Relaxed structures: Im-3m Mo(110) on P21/c SrNb2O6(010)

12 cells of Mo(110) on 1 of SrNb2O6(010), with [1-12] along [100]; the film is strained by +0.9% and −0.4% in the plane and −0.2% along its normal. The learned potential PET-MAD placed the film on the substrate, for up to three pairs of terminations. DFT then relaxed up to 6 Å on each side of the interface, with the rest of the substrate held and the rest of the film rigid, and the same atoms of each slab alone.

The interface (Mo72Nb28O84Sr14), relaxed in r2SCAN+rVV10:
198
Lattice="7.6884 0 0 0.068 11.0025 0 0 0 44.8" pbc="T T F"
O 0.099 0.201 6.58
O 3.734 0.201 6.585
O 5.832 9.204 6.926
O 0.255 3.302 7.027
O 3.609 3.3 7.015
O 1.987 9.255 7.469
Nb 4.014 9.541 7.577
Nb 7.737 9.536 7.582
Nb 0.029 1.71 7.798
Nb 3.827 1.713 7.795
Sr 5.801 6.055 7.804
O 5.772 1.583 7.906
Sr 1.95 4.874 8.046
O 1.931 1.407 8.388
O 4.091 7.686 8.375
O 7.527 7.682 8.37
O 4.181 10.475 9.105
O 7.539 10.477 9.103
O 4.127 5.146 9.263
O 7.457 5.14 9.272
O 4.099 2.285 9.793
O 7.466 2.269 9.802
O 1.95 6.826 9.762
Nb 3.752 7.103 10.295
Nb 7.729 7.112 10.316
O 1.949 3.935 10.383
Sr 2.001 10.733 10.359
O 5.804 7.087 10.48
Sr 5.778 0.515 10.683
Nb 0.078 3.896 10.689
Nb 4.008 3.913 10.717
O 5.802 4.04 11.308
O 0.438 8.676 11.28
O 3.497 8.668 11.298
O 0.259 5.815 11.729
O 3.66 5.803 11.729
O 0.265 0.287 12.097
O 3.586 0.286 12.091
O 3.467 3.17 12.535
O 5.842 9.581 12.523
O 0.396 3.179 12.564
O 5.764 1.617 13.134
Sr 5.804 5.926 13.121
Nb 4.077 9.429 13.126
Nb 0.148 9.415 13.166
Nb 3.679 1.573 13.512
Nb 7.609 1.587 13.472
Sr 1.952 5.076 13.517
O 1.992 9.386 13.504
O 1.915 1.422 14.114
O 4.289 7.832 14.103
O 7.36 7.824 14.074
O 4.171 10.717 14.546
O 7.491 10.716 14.541
O 4.137 5.216 14.885
O 7.457 5.214 14.89
O 4.255 2.331 15.328
O 1.949 6.923 15.317
O 7.326 2.322 15.357
O 1.958 3.885 15.927
Nb 3.713 7.074 15.919
Sr 1.986 10.578 15.914
Nb 7.643 7.088 15.959
Sr 5.77 0.425 16.31
Nb 0.114 3.914 16.265
Nb 4.043 3.928 16.305
O 5.798 7.118 16.297
O 5.808 4.079 16.908
O 0.43 8.68 16.867
O 3.501 8.671 16.896
O 0.299 5.788 17.334
O 3.62 5.787 17.34
O 0.265 0.287 17.683
O 3.586 0.286 17.678
O 3.467 3.17 18.121
O 5.842 9.581 18.11
O 0.396 3.179 18.15
O 5.764 1.617 18.72
Sr 5.804 5.926 18.707
Nb 4.077 9.429 18.712
Nb 0.148 9.415 18.752
Nb 3.679 1.573 19.098
Nb 7.609 1.587 19.059
Sr 1.952 5.076 19.103
O 1.992 9.386 19.09
O 1.915 1.422 19.701
O 4.289 7.832 19.689
O 7.36 7.824 19.66
O 4.171 10.717 20.133
O 7.491 10.716 20.127
O 4.113 5.205 20.499
O 7.473 5.216 20.491
O 4.252 2.297 20.929
O 1.958 6.929 20.932
O 7.337 2.286 20.968
Nb 3.873 7.016 21.493
Nb 0.104 7.078 21.507
Sr 1.961 10.657 21.533
O 1.942 3.915 21.612
Sr 5.737 0.283 21.885
Nb 0.053 3.89 21.87
O 5.812 7.156 21.854
Nb 4.017 3.851 21.96
O 5.817 4.124 22.477
O 3.48 8.641 22.461
O 0.452 8.655 22.556
O 0.261 5.828 22.952
O 3.696 5.81 22.976
O 3.488 0.191 23.382
O 0.33 0.211 23.535
O 3.514 3.177 23.723
O 0.361 3.249 23.789
O 5.837 9.47 23.797
O 5.72 1.591 23.884
Sr 5.831 6.091 24.209
Nb 3.792 9.495 24.198
Nb 7.674 9.448 24.319
Sr 1.988 4.988 24.452
Nb 7.395 1.755 24.756
O 1.994 9.171 24.919
Nb 4.103 1.77 25
O 4.353 8.109 25.541
O 7.286 7.988 25.711
O 4.328 10.809 25.706
O 2.116 1.629 25.838
O 7.348 10.779 25.915
Mo 2.949 8.513 27.116
Mo 5.497 7.634 27.208
Mo 0.412 1.392 27.272
Mo 5.525 2.32 27.307
Mo 2.874 3.107 27.297
Mo 0.389 6.772 27.305
Mo 5.651 10.647 27.321
Mo 3.039 0.391 27.37
Mo 0.301 4.106 27.391
Mo 5.451 4.955 27.364
Mo 0.46 9.466 27.367
Mo 2.917 5.867 27.463
Mo 6.833 8.64 29.436
Mo 4.284 9.515 29.424
Mo 1.745 10.445 29.442
Mo 6.807 0.388 29.527
Mo 4.226 1.294 29.49
Mo 1.694 2.211 29.524
Mo 6.825 3.138 29.532
Mo 4.257 4.045 29.54
Mo 1.681 4.97 29.512
Mo 6.809 5.913 29.495
Mo 4.243 6.824 29.488
Mo 1.689 7.707 29.517
Mo 2.958 0.362 31.707
Mo 0.394 1.283 31.714
Mo 5.527 2.213 31.736
Mo 2.963 3.126 31.727
Mo 0.401 4.052 31.73
Mo 5.532 4.964 31.724
Mo 2.984 5.879 31.734
Mo 0.414 6.807 31.709
Mo 5.548 7.717 31.723
Mo 2.992 8.634 31.706
Mo 0.438 9.545 31.719
Mo 5.565 10.462 31.706
Mo 6.789 0.379 33.939
Mo 4.232 1.296 33.939
Mo 1.675 2.212 33.939
Mo 6.806 3.129 33.939
Mo 4.249 4.046 33.939
Mo 1.692 4.963 33.939
Mo 6.823 5.88 33.939
Mo 4.266 6.797 33.939
Mo 1.709 7.714 33.939
Mo 6.84 8.631 33.939
Mo 4.283 9.547 33.939
Mo 1.726 10.464 33.939
Mo 2.946 0.38 36.16
Mo 0.389 1.297 36.16
Mo 5.52 2.213 36.16
Mo 2.963 3.13 36.16
Mo 0.406 4.047 36.16
Mo 5.537 4.964 36.16
Mo 2.98 5.881 36.16
Mo 0.423 6.798 36.16
Mo 5.554 7.715 36.16
Mo 2.997 8.632 36.16
Mo 0.44 9.549 36.16
Mo 5.571 10.465 36.16
Mo 6.79 0.378 38.273
Mo 4.233 1.295 38.273
Mo 1.676 2.212 38.273
Mo 6.808 3.128 38.273
Mo 4.25 4.045 38.273
Mo 1.693 4.962 38.273
Mo 6.824 5.879 38.273
Mo 4.267 6.796 38.273
Mo 1.71 7.713 38.273
Mo 6.841 8.63 38.273
Mo 4.284 9.547 38.273
Mo 1.727 10.463 38.273

The strained slab of Im-3m Mo(110) alone (Mo72), relaxed in r2SCAN+rVV10:
72
Lattice="7.6884 0 0 0.068 11.0025 0 0 0 24" pbc="T T F"
Mo 2.947 0.386 6.535
Mo 0.39 1.303 6.535
Mo 5.521 2.22 6.535
Mo 2.964 3.137 6.535
Mo 0.407 4.053 6.535
Mo 5.538 4.97 6.535
Mo 2.981 5.887 6.535
Mo 0.424 6.804 6.535
Mo 5.555 7.721 6.535
Mo 2.998 8.638 6.535
Mo 0.441 9.555 6.535
Mo 5.572 10.472 6.535
Mo 6.792 0.386 8.645
Mo 4.235 1.303 8.645
Mo 1.678 2.22 8.645
Mo 6.809 3.137 8.645
Mo 4.252 4.054 8.645
Mo 1.695 4.971 8.645
Mo 6.826 5.888 8.645
Mo 4.269 6.804 8.645
Mo 1.712 7.721 8.645
Mo 6.843 8.638 8.645
Mo 4.286 9.555 8.645
Mo 1.729 10.472 8.645
Mo 2.948 0.386 10.878
Mo 0.391 1.303 10.878
Mo 5.522 2.22 10.878
Mo 2.965 3.137 10.878
Mo 0.408 4.054 10.878
Mo 5.539 4.971 10.878
Mo 2.982 5.888 10.878
Mo 0.425 6.804 10.878
Mo 5.556 7.721 10.878
Mo 2.999 8.638 10.878
Mo 0.442 9.555 10.878
Mo 5.573 10.472 10.878
Mo 6.791 0.386 13.103
Mo 4.234 1.303 13.103
Mo 1.677 2.22 13.103
Mo 6.808 3.137 13.103
Mo 4.251 4.054 13.103
Mo 1.694 4.971 13.103
Mo 6.825 5.888 13.103
Mo 4.268 6.804 13.103
Mo 1.711 7.721 13.103
Mo 6.842 8.638 13.103
Mo 4.285 9.555 13.103
Mo 1.728 10.472 13.103
Mo 2.949 0.387 15.324
Mo 0.391 1.304 15.324
Mo 5.523 2.221 15.324
Mo 2.966 3.138 15.324
Mo 0.408 4.055 15.324
Mo 5.54 4.972 15.324
Mo 2.983 5.888 15.324
Mo 0.426 6.805 15.324
Mo 5.557 7.722 15.324
Mo 3 8.639 15.324
Mo 0.442 9.556 15.324
Mo 5.574 10.473 15.324
Mo 6.793 0.385 17.437
Mo 4.236 1.302 17.437
Mo 1.679 2.219 17.437
Mo 6.81 3.136 17.437
Mo 4.253 4.053 17.437
Mo 1.696 4.97 17.437
Mo 6.827 5.887 17.437
Mo 4.27 6.803 17.437
Mo 1.713 7.72 17.437
Mo 6.844 8.637 17.437
Mo 4.287 9.554 17.437
Mo 1.73 10.471 17.437
